Relaxed point defects in Zr5Si3 (P63/mcm)

Each is one defect in a periodic cell, named by the atoms that it adds and removes. Nearby atoms may have rearranged, and its site needn't be the most stable one. Unless it was free, the lattice is the bulk crystal's, which may come from another functional.

One interstitial O atom (OSi18Zr30), relaxed in LDA with the lattice free:
49
Lattice="3.9356 -6.8167 -5.4571 -7.8713 0 -5.4571 3.9356 6.8167 -5.4571" pbc="T T T"
Si -1.527 -2.651 -12.298
Zr 0.997 -1.71 -12.293
Zr -1.975 0.007 -12.293
Si 3.075 0.007 -12.298
Zr 0.997 1.723 -12.293
Si -1.527 2.664 -12.298
Si -2.39 -4.145 -9.563
Si 1.559 -2.682 -9.605
Si -3.097 0.007 -9.605
Si 4.801 0.007 -9.563
Si 1.559 2.695 -9.605
Si -2.39 4.158 -9.563
Zr -0.959 -1.665 -9.542
Zr 1.937 0.007 -9.542
Zr -0.959 1.678 -9.542
Zr 0.007 -4.519 -8.207
Zr -3.913 -2.256 -8.207
Zr 3.926 -2.256 -8.207
O 0.007 0.007 -8.207
Zr -3.913 2.269 -8.207
Zr 3.926 2.269 -8.207
Zr 0.007 4.532 -8.207
Si 2.404 -4.145 -6.851
Zr 0.972 -1.665 -6.872
Si -4.787 0.007 -6.851
Zr -1.924 0.007 -6.872
Zr 0.972 1.678 -6.872
Si 2.404 4.158 -6.851
Si -1.545 -2.682 -6.809
Si 3.111 0.007 -6.809
Si -1.545 2.695 -6.809
Zr 0.024 -4.548 -5.478
Zr -3.946 -2.256 -5.478
Zr 3.942 -2.286 -5.478
Zr -3.946 2.269 -5.478
Zr 3.942 2.299 -5.478
Zr 0.024 4.561 -5.478
Zr 2.947 -5.086 -4.11
Si 1.541 -2.651 -4.116
Zr -0.984 -1.71 -4.121
Zr -5.874 0.007 -4.11
Si -3.061 0.007 -4.116
Zr 1.988 0.007 -4.121
Zr -0.984 1.723 -4.121
Si 1.541 2.664 -4.116
Zr 2.947 5.099 -4.11
Zr 1.002 -1.717 -1.39
Zr -1.984 0.007 -1.39
Zr 1.002 1.73 -1.39
